Relaxed crystal structures

CuTe2Br (P21/c), relaxed in HSE06+D3:
{"group": "P2_1/c", "cell": {"a": 8.312, "b": 4.753, "c": 12.125, "beta": 116.33}, "sites": [["Cu", "4e", 0.1819, 0.1373, 0.25], ["Te", "4e", 0.273, -0.0064, 0.6359], ["Te", "4e", 0.4254, 0.7276, 0.8624], ["Br", "4e", 0.0937, 0.1101, 0.8902]]}

CuTe2I (P21/c), relaxed in HSE06+D3:
{"group": "P2_1/c", "cell": {"a": 8.69, "b": 4.665, "c": 12.78, "beta": 116.85}, "sites": [["Cu", "4e", 0.1936, 0.129, 0.2516], ["Te", "4e", 0.2792, -0.0054, 0.6408], ["Te", "4e", 0.4326, 0.7395, 0.8597], ["I", "4e", 0.0975, 0.118, 0.8934]]}

CuInP2Se6 (R3), relaxed in HSE06+D3:
{"group": "R3", "cell": {"a": 6.347, "c": 19.466}, "sites": [["Cu", "3a", 0, 0, 0.233], ["In", "3a", 0, 0, 0.8276], ["P", "3a", 0, 0, 0.4497], ["P", "3a", 0, 0, 0.5637], ["Se", "9b", 0.3039, -0.0194, 0.0865], ["Se", "9b", -0.3002, 0.0207, -0.0699]]}

CuSi2I3 (P-3m1), relaxed in HSE06+D3:
{"group": "P-3m1", "cell": {"a": 4.002, "c": 24.506}, "sites": [["Cu", "2d", "1/3", "2/3", 0.9724], ["I", "2d", "1/3", "2/3", 0.0786], ["I", "2d", "1/3", "2/3", 0.791], ["Si", "2d", "1/3", "2/3", 0.6912], ["Si", "2d", "1/3", "2/3", 0.3361], ["I", "2d", "1/3", "2/3", 0.436]]}

CuHf2Se4Br (P-3m1), relaxed in HSE06+D3:
{"group": "P-3m1", "cell": {"a": 3.757, "c": 30.414}, "sites": [["Cu", "2d", "1/3", "2/3", 0.9772], ["Br", "2d", "1/3", "2/3", 0.0599], ["Se", "2d", "1/3", "2/3", 0.8439], ["Hf", "2c", 0, 0, 0.2069], ["Se", "2d", "1/3", "2/3", 0.2577], ["Se", "2d", "1/3", "2/3", 0.6485], ["Hf", "2c", 0, 0, 0.4023], ["Se", "2d", "1/3", "2/3", 0.4531]]}

Cu3Ga3Te2I8 (C222), relaxed in HSE06+D3:
{"group": "C222", "cell": {"a": 29.782, "b": 5.823, "c": 5.863}, "sites": [["Ga", "2a", 0, 0, 0], ["Cu", "2c", 0.5, 0, 0.5], ["I", "8l", 0.0523, 0.2458, 0.2459], ["I", "8l", 0.147, 0.2598, 0.7433], ["Cu", "4e", 0.1966, 0, 0], ["Ga", "4f", 0.7019, 0, 0.5], ["Te", "4k", 0.25, 0.25, 0.2309]]}

CuTe2I (P1), relaxed in HSE06+D3:
{"group": "P1", "cell": {"a": 4.263, "b": 5.668, "c": 14.76, "alpha": 97.9, "beta": 82.05, "gamma": 89.49}, "sites": [["Te", "1a", 0.341, 0.956, 0.868], ["Te", "1a", 0.9056, 0.3204, 0.9375], ["Te", "1a", 0.9983, 0.5905, 0.7878], ["Te", "1a", 0.6987, 0.0847, 0.1335], ["Te", "1a", 0.2728, 0.4531, 0.2156], ["Te", "1a", 0.3359, 0.7224, 0.0652], ["Cu", "1a", 0.4858, 0.734, 0.3448], ["Cu", "1a", 0.9128, 0.3005, 0.5112], ["Cu", "1a", 0.3235, 0.3197, 0.6502], ["I", "1a", 0.9682, 1.0017, 0.3587], ["I", "1a", 0.4084, 0.5631, 0.5051], ["I", "1a", 0.8202, 0.0523, 0.6466]]}

Cu3Ge4Te2I7 (P3m1), relaxed in HSE06+D3:
{"group": "P3m1", "cell": {"a": 4.166, "c": 30.588}, "sites": [["I", "1a", 0, 0, 0], ["Cu", "1b", "1/3", "2/3", 0.0245], ["I", "1b", "1/3", "2/3", 0.1134], ["Cu", "1c", "2/3", "1/3", 0.1494], ["Cu", "1b", "1/3", "2/3", 0.1996], ["I", "1c", "2/3", "1/3", 0.2346], ["I", "1b", "1/3", "2/3", 0.3394], ["Ge", "1a", 0, 0, 0.3964], ["Te", "1c", "2/3", "1/3", 0.4518], ["Ge", "1b", "1/3", "2/3", 0.5073], ["Te", "1a", 0, 0, 0.5615], ["Ge", "1c", "2/3", "1/3", 0.6181], ["I", "1b", "1/3", "2/3", 0.6739], ["I", "1a", 0, 0, 0.7793], ["Ge", "1c", "2/3", "1/3", 0.8368], ["I", "1b", "1/3", "2/3", 0.893]]}

Cu3Sn4Se2I7 (P3m1), relaxed in HSE06+D3:
{"group": "P3m1", "cell": {"a": 4.254, "c": 31.105}, "sites": [["I", "1a", 0, 0, 0], ["Cu", "1b", "1/3", "2/3", 0.021], ["I", "1b", "1/3", "2/3", 0.1093], ["Sn", "1c", "2/3", "1/3", 0.1723], ["I", "1a", 0, 0, 0.2342], ["I", "1b", "1/3", "2/3", 0.3343], ["Cu", "1c", "2/3", "1/3", 0.368], ["Cu", "1b", "1/3", "2/3", 0.4186], ["I", "1c", "2/3", "1/3", 0.4517], ["I", "1b", "1/3", "2/3", 0.5542], ["Sn", "1a", 0, 0, 0.6169], ["Se", "1c", "2/3", "1/3", 0.6707], ["Sn", "1b", "1/3", "2/3", 0.7251], ["Se", "1a", 0, 0, 0.7783], ["Sn", "1c", "2/3", "1/3", 0.8333], ["I", "1b", "1/3", "2/3", 0.8949]]}

Cu3Sn4Te2I7 (P3m1), relaxed in HSE06+D3:
{"group": "P3m1", "cell": {"a": 4.362, "c": 31.126}, "sites": [["I", "1a", 0, 0, 0], ["Cu", "1b", "1/3", "2/3", 0.0174], ["I", "1b", "1/3", "2/3", 0.1064], ["Sn", "1c", "2/3", "1/3", 0.1661], ["Te", "1a", 0, 0, 0.2252], ["Sn", "1b", "1/3", "2/3", 0.2853], ["I", "1c", "2/3", "1/3", 0.3435], ["I", "1a", 0, 0, 0.4417], ["Cu", "1b", "1/3", "2/3", 0.4728], ["Cu", "1a", 0, 0, 0.5261], ["I", "1b", "1/3", "2/3", 0.5566], ["I", "1a", 0, 0, 0.6586], ["Sn", "1b", "1/3", "2/3", 0.718], ["Te", "1c", "2/3", "1/3", 0.7772], ["Sn", "1a", 0, 0, 0.8373], ["I", "1b", "1/3", "2/3", 0.8956]]}
